Relaxed structures from a DFT study of an O vacancy in amorphous In-Zn oxide (In:Zn = 1:3)

They can include metastable forms and reference structures, such as a clean host or a free molecule. Learned potentials proposed many of the starting structures, and made any amorphous part.

A periodic cell (In18O80Zn54, charge +2), relaxed in r2SCAN:
152
Lattice="12.3486 0 0 0 12.3486 0 0 0 12.3486" pbc="T T T"
O 7.34 10.826 0.141
In 0.008 11.531 0.147
O 3.525 5.186 0.222
O 6.067 6.817 0.226
In 5.753 1.808 0.282
In 11.687 2.19 0.304
In 7.097 8.676 0.344
O 7.892 1.353 0.484
O 3.303 2.478 0.547
O 0.929 7.149 0.586
O 4.559 12.325 0.567
O 11.623 9.757 0.796
O 0.956 0.91 0.949
O 0.643 3.855 0.965
Zn 12.11 5.642 1.026
O 9.043 7.987 0.983
Zn 4.504 6.453 1.295
Zn 4.216 3.918 1.59
Zn 9.88 4.012 1.562
O 8.172 4.955 1.626
O 3.361 8.123 1.625
Zn 9.955 9.636 1.67
Zn 9.053 1.084 2.09
O 5.802 2.843 2.133
Zn 7.135 11.084 2.107
O 10.579 2.296 2.169
In 1.767 2.582 2.253
Zn 1.642 7.675 2.268
O 9.071 11.442 2.276
Zn 9.11 6.598 2.385
Zn 4.006 11.989 2.373
O 10.817 5.44 2.533
O 6.642 9.115 2.476
Zn 7.403 3.718 2.867
In 4.709 8.559 3.19
O 5.879 12.04 3.188
O 2.782 0.941 3.295
O 3.271 3.783 3.306
O 4.871 6.328 3.29
Zn 6.388 1.462 3.493
O 0.384 7.12 3.508
O 3.701 10.42 3.49
O 11.845 12.242 3.474
O 10.027 9.281 3.626
O 8.24 1.949 3.714
Zn 11.387 1.762 3.869
Zn 10.25 11.284 3.917
Zn 1.291 12.214 3.926
Zn 8.039 8.912 3.974
O 0.548 3.054 4.073
In 12.263 5.104 4.086
O 8.339 6.988 4.142
Zn 6.507 6.32 4.334
Zn 3.779 2.278 4.458
O 7.296 4.552 4.607
Zn 3.581 5.313 4.559
In 11.516 8.298 4.68
Zn 5.215 11.006 4.702
Zn 2.543 9.614 5.015
O 3.875 8.248 5.113
O 5.596 2.059 5.159
O 6.734 9.827 5.231
Zn 9.036 4.944 5.3
O 1.709 5.326 5.31
O 1.744 11.293 5.531
Zn 8.703 1.665 5.622
O 10.693 1.666 5.698
O 10.882 4.928 5.736
O 0.897 8.718 5.809
O 9.665 11.247 5.75
Zn 1.517 3.391 5.868
O 2.93 2.094 6.227
O 6.38 6.938 6.238
Zn 5.421 8.674 6.235
In 6.442 3.645 6.289
O 4.497 4.584 6.259
O 10.265 7.829 6.268
Zn 1.559 6.958 6.439
Zn 5.649 0.694 6.511
Zn 7.832 10.946 6.457
O 4.562 11.467 6.498
Zn 2.826 0.178 6.609
O 8.629 3.401 6.724
Zn 8.191 7.619 6.678
Zn 10.798 0.054 6.903
O 7.594 0.508 6.886
Zn 10.135 9.622 6.971
Zn 0.868 10.428 7.093
In 11.047 3.167 7.153
Zn 10.672 6.234 7.488
O 8.3 9.395 7.617
Zn 3.84 3.122 7.663
O 0.815 3.355 7.726
In 4.979 6.161 7.658
O 11.429 10.73 7.783
O 0.191 6.543 7.934
O 2.894 6.474 7.859
O 8.698 6.299 7.998
O 5.222 1.663 8.132
O 4.811 8.647 8.066
O 1.688 12.245 8.12
O 6.405 4.283 8.276
Zn 5.01 10.545 8.273
O 11.089 1.349 8.385
Zn 1.602 5.102 8.562
O 10.573 4.473 8.728
O 1.58 9.363 8.653
In 8.457 4.268 8.818
Zn 3.094 8.164 8.865
In 7.13 0.856 9.019
Zn 0.112 8.088 8.983
In 0.744 1.458 9.136
O 6.616 11.146 9.245
O 3.576 3.847 9.45
Zn 7.523 6.886 9.503
Zn 8.146 9.941 9.505
Zn 4.142 1.025 9.61
O 8.562 2.215 9.716
O 5.629 6.339 9.656
Zn 11.032 10.643 9.738
O 3.993 11.326 9.752
In 1.963 11.017 9.901
Zn 5.392 4.299 10.05
Zn 10.172 0.957 10.052
O 9.268 11.499 10.068
O 11.316 8.8 10.264
O 0.102 11.854 10.38
O 2.492 1.361 10.488
O 1.234 5.164 10.496
In 11.461 4.597 10.599
O 5.823 0.951 10.723
O 0.164 2.721 10.726
O 8.37 5.487 10.691
O 8.015 8.38 10.675
O 3.039 7.92 10.831
Zn 4.974 7.54 10.959
In 2.317 3.453 11.257
In 5.574 11.231 11.251
Zn 9.405 7.141 11.432
Zn 8.34 2.841 11.589
O 6.383 3.613 11.587
Zn 2.199 6.399 11.66
O 11.082 6.305 11.759
O 5.149 9.295 11.873
O 10.582 0.48 12.035
O 10.133 3.543 11.993
Zn 11.941 8.213 11.99
Zn 8.801 11.997 12.039
O 2.092 10.845 12.073
Zn 2.72 0.536 12.324
Zn 7.194 5.268 12.275
Zn 3.195 9.285 12.337

A periodic cell (In18O80Zn54, charge +2), relaxed in HSE06:
152
Lattice="12.3486 0 0 0 12.3486 0 0 0 12.3486" pbc="T T T"
O 7.335 10.823 0.133
In 0.014 11.531 0.124
O 3.544 5.198 0.246
O 6.075 6.827 0.226
In 5.793 1.792 0.282
In 11.684 2.179 0.309
In 7.097 8.682 0.337
O 7.906 1.347 0.478
O 3.239 2.495 0.541
O 4.56 0.003 0.564
O 0.919 7.141 0.578
O 11.624 9.772 0.779
O 0.937 0.894 0.953
O 0.599 3.845 0.993
Zn 12.093 5.641 1.02
O 9.032 7.987 0.983
Zn 4.511 6.472 1.307
Zn 4.202 3.893 1.576
Zn 9.894 4.007 1.562
O 8.175 4.934 1.622
O 3.35 8.134 1.634
Zn 9.969 9.623 1.674
Zn 9.053 1.078 2.095
O 5.795 2.823 2.12
Zn 7.13 11.084 2.099
O 10.574 2.286 2.17
In 1.753 2.593 2.248
Zn 1.622 7.669 2.253
O 9.066 11.435 2.279
Zn 9.093 6.585 2.384
Zn 4.016 12.012 2.378
O 10.813 5.439 2.543
O 6.625 9.122 2.464
Zn 7.384 3.718 2.866
In 4.701 8.575 3.179
O 5.883 12.048 3.189
O 2.771 0.956 3.282
O 3.265 3.783 3.298
O 4.875 6.349 3.297
Zn 6.389 1.464 3.51
O 0.377 7.11 3.515
O 3.702 10.431 3.479
O 11.845 12.256 3.53
O 10.054 9.283 3.631
O 8.235 1.952 3.717
Zn 11.385 1.775 3.88
Zn 10.253 11.281 3.917
Zn 1.299 12.218 3.935
Zn 8.036 8.923 3.956
O 0.545 3.067 4.071
In 12.256 5.101 4.088
O 8.325 7.013 4.129
Zn 6.508 6.332 4.352
Zn 3.769 2.283 4.455
Zn 3.579 5.31 4.546
O 7.298 4.56 4.604
In 11.521 8.287 4.681
Zn 5.215 11 4.696
Zn 2.549 9.622 5.012
O 3.9 8.28 5.098
O 5.592 2.084 5.164
O 6.738 9.834 5.227
Zn 9.04 4.905 5.318
O 1.705 5.33 5.299
O 1.754 11.297 5.539
Zn 8.7 1.667 5.632
O 10.686 1.689 5.718
O 10.889 4.914 5.74
O 0.9 8.717 5.793
O 9.658 11.262 5.752
Zn 1.517 3.4 5.868
O 2.93 2.102 6.224
Zn 5.431 8.674 6.238
In 6.438 3.671 6.28
O 4.503 4.596 6.265
O 6.38 6.935 6.262
O 10.279 7.835 6.263
Zn 1.555 6.953 6.438
Zn 5.648 0.721 6.516
Zn 7.83 10.953 6.456
O 4.576 11.486 6.492
Zn 2.828 0.183 6.617
O 8.607 3.406 6.721
Zn 8.196 7.622 6.699
Zn 10.807 0.058 6.899
O 7.583 0.513 6.897
Zn 10.124 9.635 6.953
Zn 0.876 10.426 7.091
In 11.066 3.164 7.171
Zn 10.677 6.229 7.478
O 8.302 9.401 7.618
Zn 3.851 3.124 7.662
O 0.813 3.354 7.725
In 4.971 6.165 7.659
O 11.436 10.725 7.765
O 0.191 6.544 7.936
O 2.897 6.478 7.859
O 8.709 6.286 7.996
O 5.213 1.661 8.148
O 4.815 8.665 8.065
O 1.697 12.258 8.133
O 6.413 4.273 8.27
Zn 5.012 10.561 8.276
O 11.1 1.347 8.391
Zn 1.589 5.114 8.569
O 10.569 4.452 8.74
O 1.601 9.373 8.655
In 8.458 4.262 8.807
Zn 3.11 8.166 8.871
In 7.108 0.865 9.017
Zn 0.139 8.099 8.975
In 0.736 1.444 9.15
O 6.618 11.162 9.255
O 3.579 3.833 9.46
Zn 7.523 6.869 9.505
Zn 8.139 9.943 9.508
Zn 4.143 1.015 9.628
O 5.625 6.336 9.64
O 8.549 2.204 9.704
Zn 11.049 10.632 9.724
O 3.996 11.324 9.764
In 1.971 11.024 9.897
Zn 10.16 0.944 10.042
Zn 5.399 4.293 10.043
O 9.288 11.478 10.075
O 11.334 8.793 10.253
O 0.113 11.846 10.371
O 2.484 1.356 10.485
O 1.233 5.144 10.505
In 11.461 4.579 10.605
O 5.829 0.945 10.731
O 0.167 2.713 10.733
O 8.359 5.467 10.686
O 8.007 8.369 10.673
O 3.05 7.898 10.834
Zn 4.982 7.531 10.966
In 2.309 3.434 11.229
In 5.572 11.234 11.255
Zn 9.392 7.12 11.437
Zn 8.349 2.837 11.576
O 6.383 3.601 11.592
O 11.076 6.29 11.744
Zn 2.208 6.378 11.674
O 5.156 9.303 11.866
O 10.594 0.477 12.025
O 10.142 3.533 11.991
Zn 11.937 8.214 11.984
Zn 8.809 11.987 12.031
O 2.093 10.841 12.056
Zn 2.71 0.545 12.327
Zn 7.183 5.262 12.279
Zn 3.199 9.276 12.324

A periodic cell (In18O80Zn54, charge +2), relaxed in r2SCAN:
152
Lattice="12.3486 0 0 0 12.3486 0 0 0 12.3486" pbc="T T T"
O 7.327 10.835 0.124
O 3.504 5.14 0.237
In 0.007 11.538 0.2
In 5.727 1.76 0.297
O 6.074 6.8 0.26
In 7.129 8.674 0.291
In 11.644 2.207 0.384
O 7.87 1.339 0.508
O 3.428 2.444 0.546
O 0.978 7.317 0.621
O 4.5 12.235 0.561
O 0.987 0.954 0.905
O 11.692 9.744 0.908
O 0.614 3.87 1.014
O 9.062 7.979 0.982
Zn 12.199 5.764 1.089
Zn 4.455 6.431 1.271
O 3.468 8.136 1.528
Zn 4.265 3.872 1.653
Zn 9.891 4.08 1.655
O 8.132 4.949 1.728
Zn 9.956 9.651 1.675
Zn 9.075 1.027 2.091
Zn 7.047 11.091 2.091
O 10.518 2.333 2.241
O 5.809 2.738 2.178
Zn 1.532 8.436 2.156
In 1.767 2.557 2.263
O 8.972 11.392 2.332
Zn 3.683 11.753 2.286
Zn 9.079 6.624 2.427
O 6.713 9.113 2.437
O 10.839 5.536 2.552
Zn 7.427 3.574 2.904
O 2.268 10.281 2.851
In 4.82 8.513 3.016
O 5.553 11.819 3.162
O 2.737 0.873 3.271
O 3.293 3.714 3.329
O 11.776 12.259 3.328
O 4.821 6.368 3.379
O 0.497 7.226 3.398
Zn 6.262 1.249 3.476
O 10.067 9.277 3.623
O 8.116 1.771 3.72
Zn 1.231 11.896 3.667
Zn 11.454 1.756 3.868
Zn 10.25 11.285 3.911
In 12.333 5.181 4.045
Zn 8.105 8.972 3.986
O 0.563 3.103 4.07
O 8.311 7.034 4.186
Zn 6.52 6.273 4.344
Zn 3.753 2.134 4.451
O 7.338 4.517 4.614
Zn 3.578 5.209 4.577
In 11.56 8.247 4.622
O 4.216 9.206 4.826
Zn 2.33 9.645 4.774
Zn 5.264 10.954 4.846
O 5.587 1.976 5.157
Zn 9.082 4.873 5.316
O 1.721 5.348 5.325
O 6.896 9.885 5.268
O 1.661 11.34 5.517
Zn 8.725 1.609 5.601
O 10.701 1.665 5.652
O 10.932 4.934 5.723
O 0.954 8.681 5.804
O 9.752 11.222 5.763
Zn 1.504 3.392 5.864
O 2.925 2.117 6.24
O 4.54 4.564 6.249
O 6.343 6.968 6.221
O 10.334 7.805 6.237
In 6.464 3.572 6.276
Zn 5.544 8.733 6.253
Zn 1.508 6.932 6.503
Zn 7.941 10.954 6.53
O 4.544 11.543 6.549
Zn 2.767 0.193 6.555
Zn 5.708 0.699 6.609
Zn 8.237 7.598 6.601
O 8.667 3.364 6.715
Zn 10.862 0.035 6.882
O 7.655 0.498 6.945
Zn 10.207 9.58 6.966
In 11.051 3.152 7.133
Zn 0.908 10.419 7.076
Zn 10.706 6.222 7.481
O 8.378 9.358 7.643
Zn 3.877 3.119 7.654
O 0.836 3.39 7.745
In 5.006 6.127 7.668
O 2.907 6.448 7.85
O 11.474 10.691 7.811
O 8.722 6.303 7.958
O 0.198 6.587 8.027
O 4.749 8.673 7.989
O 1.706 12.292 8.143
O 5.301 1.734 8.174
O 6.468 4.332 8.226
O 11.126 1.328 8.296
Zn 4.948 10.563 8.281
Zn 1.588 5.117 8.608
O 10.606 4.49 8.717
O 1.583 9.361 8.66
In 8.5 4.277 8.807
Zn 3.081 8.141 8.857
Zn 0.044 8.181 9.01
In 7.3 0.774 9.102
In 0.767 1.532 9.109
O 6.597 11.1 9.234
O 3.713 3.946 9.418
Zn 7.599 6.92 9.48
Zn 8.171 9.961 9.505
Zn 4.179 1.039 9.591
O 5.709 6.365 9.634
Zn 10.974 10.775 9.731
O 8.614 2.281 9.765
O 3.957 11.378 9.762
In 1.909 11.036 9.881
Zn 5.553 4.297 10.018
O 9.197 11.702 10.001
Zn 10.359 1.183 10.133
O 11.265 8.916 10.3
O 0.073 11.902 10.422
O 2.5 1.524 10.463
O 11.998 2.494 10.625
O 1.245 4.993 10.562
O 5.859 0.933 10.73
In 11.416 4.549 10.651
O 8.399 5.513 10.707
O 8.084 8.399 10.673
O 3.05 7.838 10.81
Zn 4.985 7.48 10.963
In 5.558 11.219 11.235
In 2.644 3.549 11.257
Zn 9.46 7.13 11.456
Zn 8.33 2.85 11.648
O 6.389 3.619 11.634
O 11.173 6.325 11.744
Zn 2.116 6.4 11.698
O 5.181 9.262 11.79
Zn 11.952 8.276 11.975
O 2.08 10.831 12.022
Zn 8.772 12.038 12.002
O 10.079 3.605 12.111
O 10.565 0.419 12.217
Zn 3.221 9.282 12.249
Zn 2.715 0.558 12.261
Zn 7.242 5.269 12.324

A periodic cell (In18O80Zn54, charge +2), relaxed in HSE06:
152
Lattice="12.3486 0 0 0 12.3486 0 0 0 12.3486" pbc="T T T"
O 7.324 10.829 0.116
O 3.508 5.137 0.247
In 0.011 11.54 0.173
In 5.733 1.758 0.297
O 6.077 6.81 0.251
In 7.131 8.678 0.281
In 11.64 2.195 0.383
O 7.865 1.328 0.504
O 3.408 2.45 0.539
O 0.974 7.309 0.622
O 4.497 12.248 0.56
O 0.974 0.941 0.91
O 11.68 9.765 0.881
O 0.593 3.852 1.03
O 9.051 7.977 0.98
Zn 12.191 5.756 1.085
Zn 4.454 6.448 1.254
O 3.473 8.149 1.531
Zn 9.907 4.073 1.644
Zn 4.25 3.854 1.653
O 8.14 4.929 1.72
Zn 9.963 9.644 1.68
Zn 9.071 1.024 2.09
Zn 7.043 11.086 2.079
O 10.518 2.322 2.236
O 5.803 2.728 2.168
Zn 1.535 8.415 2.163
In 1.754 2.556 2.261
O 8.966 11.386 2.34
Zn 3.69 11.776 2.296
Zn 9.071 6.609 2.422
O 6.698 9.114 2.424
O 10.842 5.525 2.559
Zn 7.416 3.572 2.903
O 2.264 10.278 2.857
In 4.825 8.505 3.01
O 5.558 11.827 3.167
O 2.727 0.887 3.266
O 3.279 3.716 3.322
O 4.83 6.377 3.374
O 0.48 7.213 3.412
O 11.779 12.27 3.394
Zn 6.264 1.256 3.487
O 10.088 9.28 3.63
O 8.115 1.774 3.723
Zn 1.237 11.89 3.675
Zn 11.445 1.77 3.88
Zn 10.246 11.283 3.916
Zn 8.106 8.977 3.973
O 0.559 3.113 4.067
In 12.326 5.174 4.051
O 8.303 7.05 4.169
Zn 6.526 6.279 4.359
Zn 3.742 2.148 4.452
O 7.344 4.523 4.61
Zn 3.574 5.213 4.565
In 11.56 8.241 4.628
O 4.226 9.199 4.809
Zn 2.34 9.648 4.774
Zn 5.276 10.941 4.844
O 5.585 2.004 5.158
Zn 9.087 4.85 5.335
O 1.718 5.35 5.315
O 6.902 9.88 5.272
O 1.678 11.334 5.53
Zn 8.723 1.607 5.611
O 10.694 1.689 5.672
O 10.939 4.925 5.73
O 0.956 8.674 5.79
O 9.738 11.243 5.771
Zn 1.503 3.396 5.865
O 2.927 2.125 6.241
O 4.549 4.574 6.248
O 6.339 6.967 6.238
O 10.343 7.816 6.237
In 6.467 3.596 6.263
Zn 5.536 8.728 6.251
Zn 1.507 6.925 6.502
Zn 7.933 10.963 6.534
O 4.56 11.554 6.541
Zn 2.769 0.195 6.565
Zn 5.695 0.727 6.605
Zn 8.235 7.61 6.627
O 8.649 3.368 6.716
Zn 10.875 0.04 6.882
O 7.635 0.506 6.952
Zn 10.192 9.598 6.954
Zn 0.913 10.4 7.067
In 11.06 3.15 7.153
Zn 10.711 6.217 7.473
Zn 3.893 3.123 7.653
O 0.83 3.388 7.745
In 5.002 6.121 7.667
O 8.376 9.367 7.65
O 2.915 6.45 7.848
O 11.486 10.686 7.794
O 8.728 6.289 7.952
O 0.2 6.584 8.025
O 4.752 8.699 7.987
O 5.289 1.726 8.192
O 6.474 4.319 8.219
O 1.725 12.319 8.164
O 11.139 1.329 8.3
Zn 4.953 10.586 8.286
Zn 1.578 5.122 8.616
O 10.599 4.475 8.729
O 1.602 9.371 8.661
In 8.499 4.271 8.801
Zn 3.097 8.145 8.854
Zn 0.072 8.184 9.004
In 7.256 0.8 9.094
In 0.763 1.536 9.122
O 6.599 11.128 9.248
O 3.719 3.941 9.425
Zn 7.603 6.909 9.481
Zn 8.165 9.972 9.514
Zn 4.164 1.03 9.608
O 5.708 6.367 9.613
Zn 10.996 10.756 9.721
O 8.595 2.268 9.752
O 3.957 11.376 9.777
In 1.914 11.045 9.871
Zn 5.56 4.298 10.011
O 9.225 11.675 10.012
Zn 10.351 1.165 10.123
O 11.286 8.9 10.292
O 0.082 11.898 10.413
O 2.489 1.542 10.467
O 11.995 2.49 10.629
O 1.246 4.979 10.572
O 5.85 0.936 10.741
In 11.414 4.532 10.657
O 8.39 5.5 10.699
O 8.078 8.392 10.67
O 3.061 7.825 10.808
Zn 4.998 7.487 10.952
In 5.558 11.227 11.241
In 2.656 3.553 11.251
Zn 9.452 7.113 11.46
Zn 8.329 2.836 11.639
O 6.388 3.613 11.636
O 11.17 6.306 11.738
Zn 2.12 6.396 11.703
O 5.191 9.271 11.778
Zn 11.949 8.276 11.98
O 2.078 10.829 12.002
Zn 8.773 12.033 11.988
O 10.081 3.59 12.103
O 10.573 0.416 12.215
Zn 3.23 9.282 12.232
Zn 2.705 0.567 12.259
Zn 7.234 5.265 12.326

A periodic cell (In18O80Zn54, charge +2), relaxed in r2SCAN:
152
Lattice="12.3486 0 0 0 12.3486 0 0 0 12.3486" pbc="T T T"
Zn 3.201 9.235 -0.001
Zn 2.63 0.649 0.092
O 7.362 10.881 0.125
In 5.868 1.864 0.171
O 3.517 5.17 0.214
O 6.066 6.817 0.208
In 11.642 2.216 0.312
O 7.936 1.351 0.384
In 7.096 8.702 0.367
O 1.021 7.539 0.483
O 11.354 9.878 0.549
O 4.517 0.155 0.61
O 2.959 2.567 0.729
O 0.795 0.86 1.006
O 9.005 7.976 1.096
Zn 12.341 5.988 1.218
O 0.277 4.053 1.348
Zn 4.503 6.44 1.304
O 8.178 4.952 1.616
O 3.38 8.096 1.627
Zn 4.098 3.887 1.661
Zn 10.041 4.088 1.67
Zn 9.917 9.676 1.739
Zn 9.005 1.115 2.02
O 5.792 2.948 1.981
Zn 7.121 11.156 2.096
O 10.594 2.199 2.211
Zn 1.444 8.399 2.17
O 9.06 11.506 2.304
In 1.552 2.604 2.384
Zn 3.899 12.021 2.419
Zn 8.982 6.568 2.535
O 6.621 9.192 2.455
Zn 7.415 3.749 2.883
O 0.142 6.951 3.072
O 5.83 12.082 3.134
In 4.721 8.52 3.174
O 2.478 0.791 3.312
O 10.308 5.148 3.271
O 4.928 6.211 3.291
Zn 6.185 1.552 3.357
O 3.172 3.716 3.367
O 0.817 9.779 3.354
O 8.08 1.934 3.547
O 3.768 10.407 3.469
O 9.961 9.429 3.705
Zn 1.045 11.778 3.942
Zn 11.232 1.923 4.04
Zn 7.969 9.045 3.97
Zn 10.013 11.375 4.042
O 0.463 3.078 4.228
In 12.273 5.159 4.16
O 8.177 7.153 4.208
Zn 3.539 2.091 4.426
Zn 6.52 6.172 4.408
In 11.712 8.463 4.411
Zn 3.612 5.268 4.544
O 11.602 0.064 4.592
Zn 5.221 11.021 4.674
O 7.519 4.445 4.768
Zn 2.417 9.51 4.766
Zn 9.478 4.384 4.926
O 5.372 2.084 5.001
O 3.884 8.216 5.071
O 1.761 5.342 5.304
O 6.728 9.886 5.282
Zn 8.592 1.325 5.35
O 10.114 2.534 5.59
O 1.754 11.172 5.671
O 0.933 8.497 5.831
O 9.183 11.843 5.798
Zn 1.542 3.455 5.913
O 11.084 4.949 5.975
O 10.433 7.784 6.046
O 2.829 2.072 6.241
O 6.394 6.905 6.248
Zn 5.43 8.644 6.176
In 6.391 3.515 6.264
O 4.524 4.559 6.327
Zn 8.365 7.355 6.326
O 4.589 11.559 6.441
Zn 5.591 0.801 6.451
Zn 1.614 6.863 6.522
Zn 2.779 0.138 6.564
Zn 10.994 12.327 6.589
Zn 7.792 10.795 6.69
O 7.372 1.657 6.808
Zn 0.883 10.113 7.006
Zn 10.24 9.29 7.16
In 11.266 3.231 7.264
Zn 10.786 6.288 7.406
In 5.02 6.184 7.633
O 8.413 9.149 7.638
O 11.433 10.666 7.576
Zn 3.726 3.124 7.665
O 0.981 3.386 7.869
O 8.831 6.298 7.941
O 2.973 6.52 7.913
O 4.923 8.733 8.045
O 11.275 1.265 8.142
O 5.042 1.701 8.136
O 0.267 6.451 8.06
Zn 5.124 10.641 8.164
O 6.66 4.124 8.268
O 2.154 0.13 8.371
O 6.935 11.427 8.402
Zn 1.754 5.134 8.707
O 1.634 9.361 8.668
Zn 3.232 8.244 8.838
In 7.033 1.191 8.893
O 10.626 4.386 8.889
In 8.557 4.441 9.035
Zn 0.247 8.016 9.038
In 0.84 1.495 9.227
O 3.603 3.997 9.435
Zn 7.68 7.112 9.361
Zn 8.141 10.042 9.417
Zn 4.011 0.858 9.501
O 5.803 6.363 9.569
Zn 11.093 10.648 9.584
O 8.675 2.261 9.67
Zn 10.186 0.932 9.807
O 4.177 11.194 9.787
Zn 5.479 4.341 9.93
In 2.08 10.985 9.899
O 9.343 11.472 9.982
O 11.298 8.797 10.107
O 0.171 11.85 10.235
O 2.591 1.467 10.632
O 1.272 5.245 10.629
O 5.895 0.846 10.659
O 8.418 5.689 10.743
O 8.01 8.523 10.678
O 0.228 2.789 10.815
In 11.533 4.702 10.754
O 3.16 7.93 10.784
Zn 5.077 7.526 10.917
In 2.432 3.542 11.27
O 6.5 3.622 11.44
In 5.482 11.282 11.464
Zn 8.482 2.821 11.571
Zn 9.393 7.205 11.581
Zn 2.261 6.512 11.735
O 10.589 0.565 11.836
Zn 11.88 8.312 11.879
O 5.173 9.306 11.914
Zn 8.844 12 11.911
O 11.113 6.387 11.972
O 2.109 10.853 12.047
O 10.149 3.649 12.086
Zn 7.215 5.274 12.283
In 12.319 11.558 12.339

A periodic cell (In18O80Zn54, charge +2), relaxed in HSE06:
152
Lattice="12.3486 0 0 0 12.3486 0 0 0 12.3486" pbc="T T T"
Zn 2.618 0.668 0.085
O 7.348 10.88 0.116
In 5.897 1.851 0.169
O 3.53 5.17 0.227
O 6.072 6.825 0.207
In 11.639 2.2 0.308
O 7.946 1.342 0.387
In 7.092 8.709 0.356
O 1.019 7.52 0.489
O 4.51 0.176 0.598
O 11.368 9.887 0.559
O 2.912 2.585 0.723
O 0.782 0.847 0.993
O 8.989 7.977 1.097
Zn 12.334 5.983 1.223
Zn 4.507 6.451 1.308
O 0.251 4.043 1.356
O 8.186 4.938 1.618
O 3.384 8.109 1.623
Zn 4.092 3.862 1.653
Zn 10.056 4.069 1.678
Zn 9.923 9.672 1.741
Zn 9.01 1.103 2.028
O 5.788 2.926 1.971
Zn 7.112 11.151 2.088
O 10.601 2.182 2.209
Zn 1.445 8.384 2.17
O 9.049 11.495 2.314
In 1.54 2.617 2.381
O 6.611 9.189 2.444
Zn 3.901 12.039 2.419
Zn 8.966 6.554 2.543
Zn 7.405 3.744 2.882
O 0.131 6.935 3.09
O 5.828 12.09 3.127
In 4.715 8.539 3.161
O 2.469 0.809 3.298
O 10.308 5.137 3.278
O 4.927 6.223 3.294
Zn 6.2 1.55 3.374
O 3.159 3.721 3.356
O 0.825 9.762 3.36
O 3.772 10.418 3.456
O 8.089 1.938 3.552
O 9.978 9.422 3.708
Zn 1.045 11.777 3.945
Zn 11.238 1.922 4.046
Zn 7.964 9.041 3.958
Zn 10.013 11.365 4.048
O 0.461 3.088 4.221
In 12.262 5.154 4.172
O 8.167 7.156 4.215
Zn 3.53 2.106 4.423
Zn 6.511 6.177 4.428
In 11.726 8.46 4.408
Zn 3.601 5.27 4.527
O 11.601 0.062 4.588
Zn 5.218 11.022 4.667
O 7.513 4.442 4.772
Zn 2.422 9.52 4.765
Zn 9.48 4.367 4.925
O 5.367 2.106 4.998
O 3.906 8.245 5.052
O 1.754 5.345 5.299
O 6.729 9.893 5.273
Zn 8.595 1.335 5.369
O 10.126 2.531 5.607
O 1.757 11.178 5.672
O 0.934 8.497 5.83
O 9.185 11.849 5.798
Zn 1.535 3.457 5.912
O 11.089 4.934 5.984
O 10.448 7.784 6.035
O 2.83 2.08 6.24
Zn 5.437 8.649 6.179
In 6.394 3.523 6.267
O 4.537 4.565 6.338
O 6.386 6.905 6.267
Zn 8.361 7.356 6.341
O 4.595 11.578 6.433
Zn 5.564 0.836 6.458
Zn 1.601 6.858 6.525
Zn 2.774 0.143 6.576
Zn 10.996 12.327 6.589
Zn 7.787 10.802 6.685
O 7.357 1.667 6.808
Zn 0.887 10.11 7
Zn 10.24 9.295 7.133
In 11.263 3.234 7.282
Zn 10.793 6.293 7.391
In 5.005 6.19 7.63
O 8.421 9.158 7.624
O 11.437 10.66 7.566
Zn 3.733 3.131 7.666
O 0.971 3.385 7.864
O 8.842 6.293 7.947
O 2.972 6.527 7.911
O 4.923 8.756 8.042
O 11.283 1.271 8.144
O 0.265 6.46 8.07
O 5.044 1.713 8.156
Zn 5.122 10.664 8.166
O 6.686 4.111 8.266
O 2.148 0.148 8.381
O 6.939 11.441 8.397
Zn 1.745 5.141 8.716
O 1.652 9.38 8.67
Zn 3.242 8.252 8.838
In 7.028 1.192 8.889
O 10.62 4.364 8.911
In 8.563 4.442 9.037
Zn 0.278 8.028 9.046
In 0.837 1.502 9.232
O 3.602 3.999 9.443
Zn 7.676 7.096 9.369
Zn 8.149 10.037 9.408
Zn 4.017 0.865 9.52
O 5.796 6.357 9.549
Zn 11.109 10.642 9.577
O 8.665 2.248 9.665
Zn 10.183 0.927 9.802
O 4.173 11.208 9.794
Zn 5.491 4.332 9.918
In 2.08 11.004 9.893
O 9.355 11.46 9.979
O 11.329 8.801 10.115
O 0.175 11.856 10.233
O 2.587 1.485 10.628
O 1.266 5.229 10.64
O 5.912 0.837 10.664
O 8.408 5.674 10.743
O 8.004 8.515 10.673
O 0.222 2.782 10.817
In 11.531 4.687 10.767
O 3.17 7.908 10.781
Zn 5.085 7.514 10.918
In 2.431 3.545 11.262
O 6.499 3.61 11.446
In 5.468 11.289 11.472
Zn 8.491 2.807 11.564
Zn 9.38 7.183 11.595
Zn 2.267 6.5 11.743
O 10.591 0.557 11.834
Zn 11.879 8.311 11.893
O 5.179 9.313 11.899
Zn 8.838 11.994 11.895
O 11.11 6.376 11.967
O 2.105 10.844 12.024
O 10.157 3.634 12.086
Zn 7.205 5.264 12.291
Zn 3.208 9.228 12.324
In 12.32 11.555 12.325
